Relaxed surfaces of Ba2PbO4 (Cmce)

Miller indices refer to the conventional cell with roughly a = 6.1 Å, b = 13.2 Å, c = 6.1 Å. A slab's termination, or an adsorbate's site, needn't be the most stable one. Unless it was free, the lattice is the bulk crystal's, which may come from another functional.

A (010) slab (8 Ba, 16 O and 4 Pb atoms), relaxed in r2SCAN:
28
Lattice="6.1092 0 0 0 6.1637 0 0 0 26.7041" pbc="T T F"
O 3.055 3.414 7.941
O 0 5.832 7.941
Ba 0 3.21 8.151
Ba 3.055 6.036 8.151
O 1.527 1.541 9.817
O 4.582 1.541 9.817
Pb 0 0.008 10.038
Pb 3.055 3.074 10.038
O 1.527 4.623 10.247
O 4.582 4.623 10.247
Ba 3.055 0.057 11.973
Ba 0 3.025 11.973
O 0 0.268 12.183
O 3.055 2.814 12.183
O 0 3.35 14.521
O 3.055 5.895 14.521
Ba 3.055 3.139 14.731
Ba 0 6.107 14.731
O 1.527 1.541 16.457
O 4.582 1.541 16.457
Pb 0 3.09 16.666
Pb 3.055 6.156 16.666
O 1.527 4.623 16.887
O 4.582 4.623 16.887
Ba 0 0.128 18.553
Ba 3.055 2.954 18.553
O 3.055 0.332 18.763
O 0 2.75 18.763

A (001) slab (8 Ba, 16 O and 4 Pb atoms), relaxed in r2SCAN:
28
Lattice="6.1092 0 0 -3.0546 6.6146 0 0 0 28.1274" pbc="T T F"
O 1.064 6.611 8.363
Pb 5.928 0.001 9.413
Ba 2.992 1.972 9.537
O 0.213 2.077 9.465
O 3.257 4.537 9.48
Ba -0.062 4.639 9.541
O 1.645 0.001 10.833
O 4.785 0.01 11.222
Pb 3.06 0 12.502
O 3.037 2.157 12.496
O -0.008 4.458 12.48
Ba 3.11 4.721 12.546
Ba 0.06 1.897 12.553
O -1.59 6.609 13.984
O 1.464 6.609 14.144
Pb 0.005 0 15.626
Ba 3.115 1.897 15.574
O -0.017 2.157 15.632
O 3.047 4.458 15.647
Ba 0.056 4.721 15.582
O 1.73 0.01 16.905
O 4.7 0.001 17.294
Ba -0.062 1.972 18.59
O 0.202 4.537 18.648
Ba 2.992 4.639 18.587
Pb 2.873 0.001 18.715
O 3.267 2.077 18.663
O -1.991 6.611 19.765

A (101) slab (20 Ba, 40 O and 10 Pb atoms), relaxed in r2SCAN:
70
Lattice="8.6783 0 0 0 13.2291 0 0 0 24.779" pbc="T T F"
O 2.17 6.625 7.989
O 6.509 6.604 7.989
Pb 0 0 8.098
Pb 4.34 0 8.098
O 2.17 0.004 8.188
O 6.509 13.225 8.188
O 4.343 2.129 8.258
O 8.676 2.131 8.271
Ba 0 4.629 8.273
Ba 4.341 4.627 8.275
Ba 0.002 8.602 8.275
Ba 4.339 8.6 8.273
O 0.004 11.1 8.258
O 4.336 11.098 8.271
O 2.201 4.454 10.132
O 6.54 8.775 10.132
Ba 2.169 1.863 10.228
Ba 6.51 1.862 10.225
O 6.478 4.454 10.153
Pb 2.17 6.614 10.157
Pb 6.509 6.615 10.157
O 2.139 8.775 10.153
Ba 2.17 11.367 10.225
Ba 6.509 11.366 10.228
O 4.339 0.008 10.253
O 0 6.579 10.254
O 4.339 6.65 10.254
O 0 13.221 10.253
Pb 0 0 12.389
Pb 4.339 0 12.389
O 6.509 0.008 12.389
O 0.007 2.177 12.38
O 4.332 2.177 12.399
Ba 4.344 4.702 12.375
Ba 8.674 4.702 12.404
O 2.17 6.604 12.389
O 6.509 6.625 12.389
Ba 0.004 8.527 12.375
Ba 4.335 8.527 12.404
O 4.347 11.052 12.38
O 8.671 11.052 12.399
O 2.17 13.221 12.389
O 0 0.008 14.526
O 0 6.65 14.525
O 4.339 6.579 14.525
O 4.339 13.221 14.526
Ba 2.17 1.863 14.551
Ba 6.508 1.862 14.554
O 2.138 4.454 14.647
O 6.54 4.454 14.626
Pb 2.169 6.614 14.622
Pb 6.508 6.615 14.622
O 2.201 8.775 14.626
O 6.477 8.775 14.647
Ba 2.169 11.367 14.554
Ba 6.509 11.366 14.551
O 4.342 2.131 16.508
O 8.674 2.129 16.521
Ba 4.339 4.629 16.506
Ba 8.676 4.627 16.504
Ba 0 8.6 16.506
Ba 4.337 8.602 16.504
O 0.003 11.098 16.508
O 4.335 11.1 16.521
O 2.169 0.004 16.591
O 6.508 13.225 16.591
Pb 0 0 16.681
Pb 4.339 0 16.681
O 2.169 6.625 16.79
O 6.509 6.604 16.79
